Relaxed point defects in La3AsN2 (Pmmn)

Each is one defect in a periodic cell, named by the atoms that it adds and removes. Nearby atoms may have rearranged, and its site needn't be the most stable one. Unless it was free, the lattice is the bulk crystal's, which may come from another functional.

One N vacancy (As8La24N15, charge +3), relaxed in r2SCAN:
47
Lattice="-8.2852 0 5.3745 8.2852 0 5.3745 0 12.557 0" pbc="T T T"
La 1.049 3.4 1.118
N 1.04 5.583 1.11
La -1.073 6.839 1.342
La -1.215 11.925 1.348
As 1.04 9.535 1.486
As -1.007 3.058 3.545
As 3.072 3.06 3.542
La -1.002 9.397 3.875
La 3.04 9.398 3.872
As -5.236 3.117 3.951
La -3.119 0.63 4.051
La 5.189 0.613 4.053
La 1.034 5.579 4.103
La -3.121 5.651 4.059
La 5.191 5.663 4.058
La -5.135 9.415 4.074
La 1.035 0.648 4.219
N -1.012 6.993 4.239
N 3.079 6.995 4.239
N -5.126 7.027 4.31
N -1.033 11.81 4.256
N 3.099 11.809 4.261
N -5.183 11.864 4.374
N -3.065 0.69 6.481
N 5.141 0.687 6.483
N -3.061 5.543 6.473
N 5.135 5.546 6.473
N 1.036 0.714 6.614
N 1.036 5.544 6.551
La -1.052 6.93 6.635
La 3.126 6.932 6.635
La -1.082 11.843 6.621
La 3.155 11.843 6.626
La -5.136 6.842 6.713
La -4.995 11.929 6.718
La -3.047 3.138 6.775
La 5.155 3.139 6.766
La 1.047 3.196 7.003
As -3.138 9.455 6.96
As 5.219 9.453 6.958
As 1.041 9.424 7.18
La 1.033 0.382 9.159
As -0.997 3.114 9.318
La 1.035 5.936 9.333
La -1.11 9.414 9.44
N -1.088 7.029 9.688
N -1.033 11.86 9.75

One N vacancy (As8La24N15, charge +1, atomic moments summing to 0.7 μB), relaxed in r2SCAN:
47
Lattice="-8.2852 0 5.3745 8.2852 0 5.3745 0 12.557 0" pbc="T T T"
N 1.039 5.573 1.094
La 1.052 3.345 1.167
La -1.05 6.859 1.331
La -1.183 11.91 1.338
As 1.036 9.484 1.46
As -1.02 3.101 3.634
As 3.082 3.102 3.636
As -5.231 3.118 3.931
La -1 9.399 3.899
La 3.053 9.401 3.901
La -3.123 0.637 4.067
La 5.188 0.625 4.065
La 1.036 5.599 4.119
La -3.113 5.654 4.07
La 5.181 5.662 4.068
La -5.119 9.403 4.058
La 1.034 0.646 4.165
N -1.017 6.999 4.248
N -5.137 7.008 4.295
N 3.087 7.001 4.25
N -5.164 11.844 4.347
N -1.033 11.83 4.252
N 3.101 11.828 4.256
N -3.082 0.704 6.483
N 5.154 0.702 6.482
N -3.071 5.543 6.477
N 5.146 5.545 6.476
N 1.035 5.569 6.542
N 1.036 0.759 6.585
La -1.051 6.949 6.646
La 3.125 6.946 6.65
La -1.074 11.859 6.621
La 3.146 11.861 6.626
La -5.162 6.862 6.703
La -5.031 11.908 6.708
La -3.064 3.151 6.797
La 5.16 3.15 6.78
As -3.123 9.435 6.921
As 5.199 9.432 6.917
La 1.046 3.157 6.956
As 1.037 9.443 7.109
La 1.032 0.354 9.224
As -0.997 3.116 9.304
La 1.034 5.863 9.347
La -1.107 9.403 9.436
N -1.076 7.008 9.672
N -1.052 11.844 9.723

One N vacancy (As8La24N15, charge -1), relaxed in r2SCAN:
47
Lattice="-8.2852 0 5.3745 8.2852 0 5.3745 0 12.557 0" pbc="T T T"
N 1.035 5.566 1.128
La 1.04 3.332 1.276
La -1.044 6.928 1.302
La -1.19 11.836 1.307
As 1.036 9.473 1.518
As -1.011 3.133 3.825
As 3.079 3.131 3.818
As -5.222 3.125 3.904
La -5.141 9.397 3.97
La -1.027 9.395 3.973
La 3.095 9.396 3.974
La 1.033 0.604 4.102
La -3.116 0.661 4.076
La 5.183 0.664 4.073
La -3.105 5.641 4.074
La 1.036 5.648 4.11
La 5.175 5.637 4.074
N -5.17 7.008 4.268
N -1.037 7.003 4.266
N 3.111 7.004 4.266
N -5.169 11.82 4.307
N -1.05 11.841 4.267
N 3.121 11.843 4.267
N -3.107 0.706 6.492
N 5.175 0.709 6.492
N -3.115 5.545 6.479
N 5.186 5.545 6.479
N 1.037 5.604 6.532
N 1.036 0.769 6.56
La -1.059 11.908 6.639
La 3.13 11.906 6.639
La -5.169 6.927 6.676
La -1.053 6.912 6.671
La 3.126 6.913 6.673
La -5.03 11.836 6.682
La 1.039 3.144 6.812
La -3.123 3.151 6.799
La 5.21 3.151 6.802
As -3.099 9.412 6.872
As 1.037 9.439 6.933
As 5.175 9.408 6.874
La 1.033 0.421 9.282
As -0.995 3.127 9.27
La -1.076 9.397 9.346
La 1.034 5.747 9.367
N -1.046 7.008 9.642
N -1.049 11.821 9.681

One N vacancy (As8La24N15, charge +4, atomic moments summing to 0.6 μB), loosely relaxed in r2SCAN:
47
Lattice="-8.2852 0 5.3745 8.2852 0 5.3745 0 12.557 0" pbc="T T T"
N 1.038 5.563 1.122
La 1.043 3.408 1.154
La -1.07 6.858 1.33
La -1.206 11.911 1.34
As 1.039 9.535 1.507
As -0.991 3.074 3.649
As 3.057 3.07 3.651
As -5.237 3.11 3.943
La -1.012 9.397 3.881
La 3.045 9.398 3.876
La -3.125 0.589 4.049
La -3.123 5.688 4.049
La 5.193 5.688 4.05
La 5.196 0.591 4.05
La 1.037 5.654 4.097
La -5.15 9.413 4.059
La 1.036 0.581 4.214
N -1.021 6.996 4.245
N 3.093 6.997 4.247
N -5.133 7.019 4.302
N -1.037 11.811 4.261
N 3.11 11.811 4.262
N -5.181 11.863 4.371
N -3.083 0.697 6.484
N 5.158 0.697 6.487
N -3.077 5.536 6.476
N 1.036 5.55 6.542
N 5.152 5.537 6.477
N 1.038 0.711 6.589
La -1.062 6.931 6.641
La 3.135 6.93 6.644
La -1.09 11.85 6.629
La 3.166 11.851 6.63
La 5.15 3.142 6.746
La -5.138 6.859 6.704
La -5.003 11.912 6.714
La -3.067 3.141 6.751
La 1.044 3.195 6.89
As -3.139 9.456 6.966
As 5.218 9.451 6.968
As 1.042 9.425 7.151
La 1.034 0.379 9.152
As -0.977 3.103 9.319
La 1.035 5.923 9.319
La -1.098 9.412 9.426
N -1.082 7.019 9.677
N -1.034 11.862 9.746

One N vacancy (As8La24N15, charge +2, atomic moments summing to 0.3 μB), relaxed in r2SCAN:
47
Lattice="-8.2852 0 5.3745 8.2852 0 5.3745 0 12.557 0" pbc="T T T"
La 1.052 3.336 1.142
N 1.04 5.57 1.079
La -1.053 6.815 1.339
La -1.172 11.978 1.343
As 1.04 9.487 1.491
As -1.021 3.088 3.577
As 3.087 3.09 3.573
As -5.234 3.114 3.918
La -1.012 9.4 3.86
La 3.053 9.401 3.853
La -3.12 0.627 4.054
La 5.187 0.61 4.054
La 1.034 5.591 4.116
La -3.114 5.656 4.063
La 5.183 5.67 4.062
La -5.121 9.404 4.091
La 1.032 0.643 4.163
N -1.012 7.004 4.248
N 3.078 7.006 4.249
N -5.126 7.01 4.31
N -1.03 11.813 4.257
N 3.094 11.812 4.26
N -5.157 11.847 4.364
N -3.069 0.703 6.476
N 5.143 0.702 6.477
N -3.057 5.545 6.47
N 5.131 5.546 6.469
N 1.035 5.569 6.535
N 1.037 0.754 6.58
La -1.05 6.942 6.644
La 3.124 6.941 6.646
La -1.073 11.864 6.621
La 3.146 11.865 6.625
La -5.156 6.82 6.712
La -5.039 11.976 6.713
La -3.039 3.148 6.78
La 5.145 3.147 6.778
La 1.05 3.159 6.973
As -3.135 9.445 6.97
As 5.219 9.444 6.967
As 1.039 9.452 7.212
La 1.034 0.334 9.208
As -1.002 3.113 9.284
La 1.035 5.891 9.344
La -1.125 9.405 9.459
N -1.086 7.012 9.687
N -1.056 11.846 9.741

One As vacancy (As7La24N16, charge +3), relaxed in r2SCAN:
47
Lattice="-8.2852 0 5.3745 8.2852 0 5.3745 0 12.557 0" pbc="T T T"
N 1.035 0.646 1.149
N 1.036 5.632 1.143
La -1.148 6.833 1.343
La -1.15 11.995 1.34
La 1.045 3.139 1.357
As -1.056 3.132 3.694
As 3.108 3.132 3.696
As -5.201 3.129 3.757
La -5.091 9.417 3.773
La 1.032 0.649 3.996
La 1.033 5.623 3.999
La -3.109 0.618 4.057
La 5.176 0.609 4.057
La -3.111 5.659 4.056
La 5.178 5.666 4.056
N -1.035 7.023 4.221
N 3.099 7.022 4.223
N -1.036 11.807 4.219
N 3.1 11.808 4.22
N -5.171 7.063 4.288
La -1.29 9.414 4.336
La 3.341 9.414 4.332
N -5.174 11.764 4.286
N -3.107 0.728 6.448
N 5.17 0.727 6.448
N 1.032 0.763 6.414
N 1.032 5.516 6.416
N -3.106 5.55 6.447
N 5.17 5.551 6.447
La -0.981 6.743 6.686
La 3.048 6.744 6.687
La -5.069 6.841 6.708
La -5.069 11.989 6.706
La -0.982 12.086 6.681
La 3.047 12.087 6.683
La -3.1 3.138 6.779
La 1.041 3.137 6.81
La 5.203 3.138 6.768
As -3.249 9.421 6.904
As 1.033 9.424 6.891
As 5.319 9.42 6.904
As -1.037 3.132 9.136
La -1.142 9.416 9.156
La 1.029 0.536 9.522
La 1.031 5.743 9.516
N -1.047 7.063 9.668
N -1.045 11.76 9.668

One As vacancy (As7La24N16, charge +1), relaxed in r2SCAN:
47
Lattice="-8.2852 0 5.3745 8.2852 0 5.3745 0 12.557 0" pbc="T T T"
N 1.029 0.692 1.106
N 1.03 5.584 1.104
La -1.081 6.865 1.312
La -1.079 11.964 1.317
La 1.048 3.143 1.376
As -1.057 3.135 3.729
As 3.104 3.135 3.716
As -5.182 3.131 3.755
La -5.127 9.417 3.861
La 1.033 0.623 4.039
La 1.035 5.655 4.047
La -3.116 0.573 4.056
La 5.179 0.584 4.06
La -3.108 5.699 4.054
La 5.175 5.688 4.059
La -1.056 9.411 4.096
La 3.111 9.411 4.067
N -5.185 7.031 4.294
N -1.029 7 4.285
N 3.102 7.005 4.282
N -5.191 11.797 4.291
N -1.026 11.83 4.276
N 3.099 11.821 4.269
N 1.037 0.744 6.446
N -3.119 0.716 6.451
N 5.187 0.715 6.454
N 1.036 5.539 6.459
N -3.118 5.553 6.453
N 5.188 5.553 6.457
La -1.018 6.819 6.681
La 3.089 6.826 6.681
La -5.136 6.854 6.686
La -5.139 11.976 6.691
La -1.016 12.012 6.673
La 3.085 12.003 6.673
La -3.118 3.138 6.757
La 1.054 3.137 6.799
La 5.203 3.137 6.768
As 1.036 9.423 6.948
As -3.222 9.423 6.959
As 5.285 9.42 6.998
As -1.053 3.133 9.116
La -1.12 9.418 9.222
La 1.03 0.572 9.47
La 1.033 5.715 9.466
N -1.039 7.033 9.666
N -1.036 11.792 9.665

One As vacancy (As7La24N16, charge +2, atomic moments summing to 0.2 μB), relaxed in r2SCAN:
47
Lattice="-8.2852 0 5.3745 8.2852 0 5.3745 0 12.557 0" pbc="T T T"
N 1.032 0.672 1.134
N 1.031 5.605 1.129
La -1.111 6.865 1.323
La -1.112 11.966 1.324
La 1.046 3.14 1.398
As -5.19 3.132 3.738
As -1.058 3.136 3.73
As 3.106 3.135 3.729
La -5.1 9.416 3.808
La 1.033 0.628 4.022
La 1.034 5.646 4.026
La -3.112 0.597 4.058
La 5.176 0.597 4.059
La -3.108 5.677 4.056
La 5.174 5.678 4.058
La -1.152 9.413 4.209
La 3.207 9.414 4.202
N -5.183 7.046 4.286
N -1.035 7.003 4.262
N 3.104 7.007 4.262
N -5.187 11.779 4.286
N -1.036 11.825 4.256
N 3.105 11.822 4.256
N 1.034 0.752 6.43
N 1.035 5.529 6.438
N -3.125 0.723 6.453
N 5.192 0.722 6.453
N -3.126 5.551 6.454
N 5.194 5.554 6.454
La -1.003 6.768 6.69
La 3.073 6.772 6.694
La -5.107 6.859 6.695
La -5.106 11.97 6.696
La -1.002 12.062 6.685
La 3.07 12.059 6.689
La -3.121 3.138 6.776
La 1.046 3.137 6.786
La 5.212 3.138 6.771
As -3.219 9.419 6.899
As 1.033 9.422 6.895
As 5.281 9.42 6.915
As -1.045 3.134 9.111
La -1.132 9.417 9.18
La 1.031 0.568 9.5
La 1.031 5.714 9.494
N -1.038 7.05 9.66
N -1.036 11.775 9.66

One La vacancy (As8La23N16, charge -3), relaxed in r2SCAN:
47
Lattice="-8.2852 0 5.3745 8.2852 0 5.3745 0 12.557 0" pbc="T T T"
N 1.031 0.415 1.256
N 1.032 5.874 1.263
La -1.048 7.079 1.312
La -1.042 11.758 1.316
As 1.042 9.419 1.871
As -5.09 3.135 3.543
La -5.259 9.417 3.742
La 1.035 0.761 3.839
La 1.035 5.528 3.841
La -3.143 0.586 4.065
La 5.21 0.608 4.064
La -3.135 5.694 4.064
La 5.202 5.671 4.064
As -1.169 3.137 4.19
As 3.231 3.137 4.169
N -5.261 7.033 4.228
N -1.066 6.956 4.227
N 3.14 6.957 4.226
La -1.056 9.417 4.218
La 3.09 9.417 4.224
N -5.26 11.793 4.226
N -1.066 11.877 4.228
N 3.14 11.875 4.223
N 1.041 0.772 6.347
N 1.04 5.509 6.356
N -3.237 0.72 6.486
N 5.308 0.728 6.485
N -3.235 5.56 6.491
N 5.305 5.554 6.49
La -3.457 3.139 6.733
La 1.048 3.14 6.666
La -0.991 6.619 6.669
La 3.064 6.624 6.668
La -5.168 7.077 6.694
La -5.174 11.762 6.694
La -0.99 12.215 6.659
La 3.067 12.21 6.654
La 5.547 3.14 6.758
As 1.041 9.421 6.751
As -2.998 9.424 6.903
As 5.082 9.422 6.945
As -1.117 3.134 8.911
La -0.99 9.419 9.105
N -0.962 7.035 9.595
N -0.963 11.792 9.597
La 1.036 0.763 9.721
La 1.034 5.51 9.729

One La vacancy (As8La23N16, charge -2, atomic moments summing to 0.5 μB), relaxed in r2SCAN:
47
Lattice="-8.2852 0 5.3745 8.2852 0 5.3745 0 12.557 0" pbc="T T T"
N 1.033 0.389 1.251
N 1.035 5.9 1.258
La -1.054 7.094 1.313
La -1.05 11.744 1.315
As 1.043 9.419 1.889
As -5.055 3.138 3.594
La -5.265 9.417 3.737
La 1.03 0.688 3.835
La 1.033 5.598 3.831
La -3.144 0.554 4.057
La 5.211 0.558 4.06
As 3.248 3.134 4.141
La -3.135 5.723 4.052
La 5.205 5.718 4.054
As -1.164 3.136 4.163
N -5.258 7.034 4.227
N -1.062 6.955 4.24
N 3.136 6.956 4.239
La -1.048 9.418 4.221
La 3.084 9.417 4.229
N -5.26 11.792 4.224
N -1.063 11.879 4.239
N 3.134 11.877 4.234
N 1.039 0.797 6.338
N 1.038 5.484 6.349
N -3.23 0.72 6.477
N 5.3 0.727 6.481
N -3.23 5.562 6.479
N 5.301 5.557 6.483
La -3.494 3.139 6.686
La 1.043 3.14 6.688
La 5.57 3.14 6.722
La -0.989 6.619 6.678
La 3.062 6.62 6.679
La -5.157 7.094 6.689
As 1.042 9.42 6.744
La -5.165 11.746 6.688
La -0.99 12.215 6.67
La 3.063 12.21 6.666
As -2.99 9.422 6.907
As 5.075 9.419 6.957
As -1.172 3.138 8.957
La -0.98 9.419 9.097
N -0.963 7.039 9.598
N -0.96 11.79 9.599
La 1.038 0.743 9.73
La 1.037 5.533 9.735

One interstitial N atom (As8La24N17, charge +1), loosely relaxed in r2SCAN:
49
Lattice="-8.2852 0 5.3745 8.2852 0 5.3745 0 12.557 0" pbc="T T T"
N 1.013 0.713 1.068
N 1.067 5.516 1.134
La -1.062 11.948 1.261
La 1.053 3.128 1.407
La -1.01 6.804 1.351
As 1.149 9.416 1.562
As -5.168 3.101 3.746
As -1.057 3.095 3.759
As 3.114 3.119 3.775
La -3.113 0.536 4.043
La 5.17 0.583 4.041
La -3.11 5.69 4.027
La 5.172 5.863 4.024
La 3.209 9.317 4.006
La -5.304 9.384 3.954
La -0.95 9.381 3.967
La 1.034 0.537 4.055
La 1.027 5.655 4.074
N -5.189 7.001 4.278
N -1.032 6.995 4.285
N -5.188 11.784 4.301
N -1.042 11.781 4.3
N 3.132 11.807 4.263
N 3.01 6.942 4.392
N -3.109 0.71 6.446
N 1.05 0.708 6.442
N 5.179 0.708 6.449
N -3.109 5.501 6.398
N 0.992 5.513 6.499
N 5.184 5.564 6.476
La 5.194 3.154 6.686
La -5.124 6.829 6.696
La -1.075 6.817 6.697
La 3.073 6.779 6.733
As -3.124 9.509 6.747
La -5.214 12.039 6.699
La -1.005 12.025 6.697
La 3.129 11.959 6.654
La -3.102 3.137 6.756
La 1.044 3.125 6.771
As 0.935 9.411 6.923
As 5.177 9.387 6.955
N -3.138 8.289 8.161
As -1.065 3.126 9.146
La -1.177 9.318 9.348
La 1.028 0.551 9.427
La 1.046 5.643 9.469
N -1.066 11.807 9.627
N -0.944 6.951 9.75

One interstitial N atom (As8La24N17, charge +3, atomic moments summing to 1.2 μB), loosely relaxed in r2SCAN:
49
Lattice="-8.2852 0 5.3745 8.2852 0 5.3745 0 12.557 0" pbc="T T T"
N 1.041 0.006 0.849
N 1.035 5.65 1.188
La 1.045 3.44 1.257
La -1.084 6.933 1.295
La -1.282 11.813 1.252
N 1.016 0.924 1.648
As 1.039 9.491 1.602
As -5.245 3.134 3.935
As -1.007 3.17 3.852
As 3.068 3.172 3.851
La -5.171 9.41 3.909
La -3.086 0.64 4.008
La 5.163 0.645 4.012
La 1.039 5.777 4.049
La -1.071 9.42 3.952
La 3.102 9.427 3.951
La -3.108 5.71 4.051
La 5.181 5.702 4.053
La 1.035 0.543 4.153
N -5.107 11.827 4.217
N -5.158 7.032 4.273
N -1.049 7.03 4.255
N 3.126 7.036 4.257
N -1.072 11.83 4.262
N 3.146 11.834 4.258
N -3.078 0.737 6.483
N 5.149 0.738 6.484
N -3.106 5.549 6.495
N 5.177 5.55 6.494
N 1.04 5.569 6.541
N 1.039 0.724 6.612
La -4.927 11.812 6.629
La -1.072 11.92 6.639
La 3.149 11.911 6.635
La -3.095 3.168 6.739
La 1.046 3.206 6.736
La 5.188 3.171 6.744
La -5.129 6.93 6.674
La -1.042 6.882 6.651
La 3.117 6.889 6.655
As -3.069 9.395 6.911
As 5.15 9.392 6.922
As 1.035 9.439 7.018
La 1.039 0.424 9.157
As -0.965 3.141 9.307
La 1.037 5.867 9.346
La -1.081 9.41 9.285
N -1.057 7.031 9.641
N -1.105 11.827 9.59

One interstitial N atom (As8La24N17, charge -1), loosely relaxed in r2SCAN:
49
Lattice="-8.2852 0 5.3745 8.2852 0 5.3745 0 12.557 0" pbc="T T T"
N 0.935 0.697 0.958
N 1.086 5.545 1.103
La -1.005 6.853 1.314
La -1.023 11.941 1.27
La 1.212 3.038 1.445
As 1.081 9.442 1.591
N 3.159 1.954 2.574
As -5.157 3.106 3.749
As -0.971 3.125 3.744
La 3.111 9.436 3.908
La -3.036 0.537 4.006
La 1.126 0.62 4.05
As 3.125 3.253 4.028
La -1.017 9.411 3.963
La 5.141 0.618 4.055
La -3.105 5.663 4.089
La 1.032 5.713 4.051
La 5.226 5.706 4.053
La -5.182 9.45 4.077
N -0.947 11.801 4.226
N -5.157 6.983 4.301
N -1.023 6.989 4.306
N 3.131 7.017 4.286
N -5.158 11.847 4.263
N 3.131 11.781 4.328
N -2.954 0.683 6.319
N 1.063 5.55 6.443
N 5.207 5.552 6.448
N 1.079 0.731 6.455
N 5.194 0.733 6.46
N -3.111 5.552 6.474
La -0.99 11.95 6.65
La -1.019 6.838 6.694
La -5.152 6.864 6.707
La 3.131 6.879 6.693
La 3.133 11.947 6.702
La -5.149 12.21 6.725
La -3.207 3.035 6.794
La 1.027 3.124 6.78
La 5.278 3.124 6.792
As -3.094 9.443 6.961
As 1.07 9.405 7.03
As 5.202 9.406 7.051
As -1.056 3.131 9.102
La -1.039 9.413 9.309
La 1.019 0.551 9.387
La 1.083 5.656 9.469
N -1.065 11.798 9.6
N -1.001 6.993 9.676

One interstitial N atom (As8La24N17, charge -3), loosely relaxed in r2SCAN:
49
Lattice="-8.2852 0 5.3745 8.2852 0 5.3745 0 12.557 0" pbc="T T T"
N 1.156 5.583 0.985
N 1.081 0.71 1.169
La 1.252 3.134 1.242
La -1.032 6.611 1.308
La -1.03 12.119 1.353
As 0.985 9.335 1.532
As -1.03 3.41 3.074
As -5.147 3.154 3.883
As 3.058 3.151 3.891
La -5.12 9.419 3.943
La -1.043 9.445 3.851
La 3.009 9.421 3.937
La 5.101 0.531 4.036
La 5.159 5.721 3.993
La -3.097 5.645 4.092
La 1.027 5.64 4.1
N -1.04 11.855 4.118
La -3.032 0.749 4.177
La 0.938 0.765 4.179
N -5.125 7.024 4.238
N 3.052 7.027 4.239
N -1.035 7.038 4.267
N -5.05 11.814 4.266
N 2.974 11.823 4.259
N -1.014 2.01 5.825
N 5.066 5.579 6.358
N 5.143 0.702 6.521
N -3.046 5.595 6.469
N 0.977 5.595 6.478
La 4.988 3.129 6.619
La -5.17 6.876 6.658
La 3.106 6.874 6.655
La -1.035 6.972 6.663
La -5.227 11.877 6.729
La 3.159 11.873 6.718
La -1.032 12.208 6.707
N -3.306 0.612 6.847
La -2.842 3.006 6.769
La 0.804 3.003 6.783
N 1.243 0.605 6.888
As 5.251 9.339 6.898
As -3.099 9.403 7.095
As 1.043 9.412 7.088
La 1.11 0.521 9.425
As -1.033 3.133 9.383
La 1.054 5.721 9.371
La -1.05 9.435 9.468
N -1.039 11.839 9.641
N -1.036 6.959 9.656

One interstitial N atom (As8La24N17, charge +2, atomic moments summing to 0.7 μB), loosely relaxed in r2SCAN:
49
Lattice="-8.2852 0 5.3745 8.2852 0 5.3745 0 12.557 0" pbc="T T T"
N 1.038 12.541 0.837
N 1.038 5.643 1.147
La 1.065 3.412 1.222
La -1.074 6.91 1.31
La -1.287 11.837 1.266
N 1.012 0.896 1.647
As 1.038 9.474 1.56
As -1.033 3.184 3.739
As 3.094 3.18 3.71
As -5.24 3.142 3.914
La -1.044 9.414 3.947
La 3.074 9.417 3.929
La -3.088 0.673 4.025
La 5.157 0.682 4.029
La -5.171 9.42 3.963
La -3.123 5.679 4.066
La 1.031 5.677 4.065
La 5.186 5.671 4.068
La 1.032 0.638 4.161
N -5.105 11.844 4.232
N -1.052 11.829 4.25
N 3.12 11.83 4.25
N -5.158 7.034 4.287
N -1.038 7.022 4.252
N 3.102 7.025 4.251
N -3.053 0.733 6.472
N 5.132 0.732 6.475
N -3.085 5.562 6.486
N 1.041 5.569 6.528
N 5.167 5.556 6.488
N 1.04 0.731 6.607
La -1.042 6.905 6.644
La 3.121 6.904 6.642
La -4.922 11.852 6.647
La -1.064 11.9 6.626
La 3.141 11.896 6.626
La -5.131 6.907 6.685
La -3.061 3.169 6.778
La 5.196 3.167 6.789
La 1.061 3.211 6.883
As -3.086 9.401 6.919
As 5.165 9.393 6.94
As 1.04 9.434 7.057
La 1.036 0.427 9.158
As -0.981 3.145 9.272
La -1.098 9.419 9.32
La 1.032 5.872 9.35
N -1.115 11.842 9.601
N -1.066 7.034 9.66

One interstitial N atom (As8La24N17, charge -2, atomic moments summing to 0.4 μB), loosely relaxed in r2SCAN:
49
Lattice="-8.2852 0 5.3745 8.2852 0 5.3745 0 12.557 0" pbc="T T T"
N 1.059 5.557 1.095
N 1.042 0.716 1.187
La -1.031 6.853 1.285
La -1.035 11.999 1.291
La 1.133 3.11 1.38
As 1.024 9.392 1.568
As -1.029 3.13 3.631
As -5.139 3.141 3.912
As 3.07 3.142 3.914
La 5.121 0.615 4.041
La -5.181 9.428 3.962
La -1.051 9.43 3.962
La 3.083 9.428 3.965
La -3.03 0.658 4.119
La 0.954 0.659 4.113
La 5.176 5.637 4.054
La -3.12 5.708 4.054
La 1.052 5.714 4.057
N -1.036 11.812 4.182
N -5.172 7.012 4.274
N -1.036 7.007 4.277
N 3.104 7.014 4.276
N -5.114 11.824 4.257
N 3.042 11.826 4.254
N -1.033 2.213 5.349
N -3.077 5.57 6.461
N 1.009 5.575 6.464
N 5.164 5.557 6.468
N 5.175 0.713 6.552
La -2.948 3.072 6.685
La 0.897 3.07 6.675
La -5.169 6.867 6.678
La -1.035 6.897 6.689
La 3.105 6.867 6.682
La -5.208 11.923 6.7
La 3.137 11.923 6.697
La -1.034 12.081 6.709
N -3.207 0.646 6.808
N 1.135 0.647 6.819
La 5.102 3.109 6.751
As 5.197 9.394 6.946
As -3.091 9.424 6.965
As 1.036 9.421 6.957
As -1.031 3.13 9.241
La -1.046 9.432 9.344
La 1.092 0.615 9.416
La 1.041 5.634 9.429
N -1.035 6.978 9.646
N -1.037 11.831 9.6

One interstitial As atom (As9La24N16, charge +1), loosely relaxed in r2SCAN:
49
Lattice="-8.2852 0 5.3745 8.2852 0 5.3745 0 12.557 0" pbc="T T T"
N 0.876 0.59 0.968
La 0.951 3.083 1.096
N 1.075 5.514 1.066
La -0.977 6.859 1.272
La -1.065 11.852 1.349
As 1.059 9.366 1.598
As -0.905 3.152 3.689
As -5.057 3.191 3.775
La -3.218 0.579 3.924
La 3.106 9.377 3.877
La 5.237 5.597 4.04
La -3.082 5.844 3.964
La -5.179 9.392 4.044
La -1.037 9.425 3.967
La 1.03 0.669 4.07
La 1.025 5.613 4.058
La 5.175 0.563 4.158
N 3.147 6.951 4.228
As 3.227 3.105 4.345
N -5.145 6.995 4.317
N -0.962 7.042 4.265
N -5.191 11.824 4.293
N 3.066 11.773 4.27
N -1.077 11.883 4.309
La -2.278 3.369 6.433
N 0.959 0.715 6.5
N 1.032 5.509 6.475
N -2.936 5.576 6.499
N 5.209 5.564 6.515
La 3.147 6.872 6.603
La 3.044 11.87 6.646
La -1.116 12.012 6.646
La -5.135 6.765 6.695
La -0.967 6.972 6.661
La -5.342 11.931 6.686
N 5.151 0.637 6.81
La 5.278 3.148 6.826
La 1.312 3.091 6.892
As -3.128 9.443 6.891
N -3.256 0.992 6.99
As 5.16 9.333 7.065
As 1.011 9.484 7.067
As -4.7 2.209 7.401
As -0.935 3.1 9.254
La -1.127 9.391 9.311
La 0.931 0.425 9.372
La 1.069 5.747 9.38
N -1.035 6.977 9.632
N -1.134 11.744 9.661

One interstitial As atom (As9La24N16, charge +3), loosely relaxed in r2SCAN:
49
Lattice="-8.2852 0 5.3745 8.2852 0 5.3745 0 12.557 0" pbc="T T T"
N 1.061 5.53 1.094
La -1.031 6.781 1.235
N 1.093 0.678 1.268
La -1.031 11.968 1.252
La 0.985 3.115 1.44
As 1.063 9.451 1.521
As -1.035 3.155 3.695
La -1.048 9.363 3.739
As -5.175 3.119 3.8
As 3.106 3.121 3.811
La -3.019 0.547 4.009
La 0.952 0.544 4.004
La 5.198 0.59 4.031
La 5.132 5.668 4.029
La -3.094 5.783 3.959
La 1.024 5.79 3.96
La -5.172 9.427 3.974
La 3.062 9.427 4.001
N -5.148 7.037 4.237
N 3.076 7.034 4.243
N -1.037 7.044 4.255
N -1.036 11.732 4.254
N -5.101 11.88 4.355
N 3.031 11.884 4.358
La -3.513 3.375 6.506
La 1.448 3.375 6.496
N 5.163 5.532 6.463
N -3.143 5.599 6.482
N 1.072 5.597 6.486
N 5.133 0.677 6.623
La -5.195 6.947 6.639
La 3.127 6.937 6.644
La -1.031 11.455 6.648
La -1.033 6.91 6.663
La -5.221 11.935 6.689
La 3.161 11.948 6.692
N -2.602 0.863 6.788
N 0.528 0.869 6.797
La 5.249 3.115 6.799
As 5.162 9.452 6.881
As -1.036 1.898 7.035
As -3.162 9.364 7.091
As 1.101 9.361 7.06
La 1.025 0.607 9.407
As -1.038 3.052 9.366
La 1.085 5.654 9.404
La -1.053 9.35 9.463
N -1.031 6.922 9.622
N -1.025 11.801 9.63

One interstitial As atom (As9La24N16, charge -1), loosely relaxed in r2SCAN:
49
Lattice="-8.2852 0 5.3745 8.2852 0 5.3745 0 12.557 0" pbc="T T T"
N 1.142 0.713 1.094
N 1.12 5.497 1.065
La 1.17 3.087 1.399
La -1.026 6.662 1.353
La -1.012 12.104 1.353
As 1.081 9.372 1.552
As -1.054 3.088 3.541
As -5.185 3.089 3.561
La -5.132 9.39 3.692
La -1.117 9.391 3.674
As 3.149 3.082 3.834
La 5.164 0.27 3.987
La 1.049 5.59 4.036
La 5.169 5.87 3.994
La -3.115 0.605 4.067
La 1.034 0.589 4.05
La -3.114 5.568 4.091
N -5.209 6.912 4.137
N -1.01 6.907 4.131
N -5.2 11.786 4.14
N -1.025 11.784 4.137
N 3.01 6.956 4.315
La 2.707 9.365 4.306
N 2.962 11.825 4.391
As -3.091 9.241 5.856
N 5.169 0.674 6.396
N 0.942 5.489 6.438
N 5.172 5.525 6.379
N -3.11 0.682 6.45
N 0.911 0.708 6.477
La 5.185 3.083 6.499
N -3.109 5.524 6.495
La -5.182 6.962 6.587
La -1.035 6.956 6.581
La -5.162 11.769 6.591
La -1.072 11.755 6.591
La 3.085 6.66 6.725
La 3.068 12.097 6.728
La 0.938 3.087 6.776
As 5.169 9.375 6.811
La -3.1 3.078 6.943
As 0.983 9.366 6.945
As -3.145 9.801 8.116
As -1.101 3.09 9.214
La 1.016 0.58 9.417
La 1.015 5.604 9.418
N -0.961 6.955 9.686
La -0.697 9.369 9.665
N -0.919 11.829 9.757
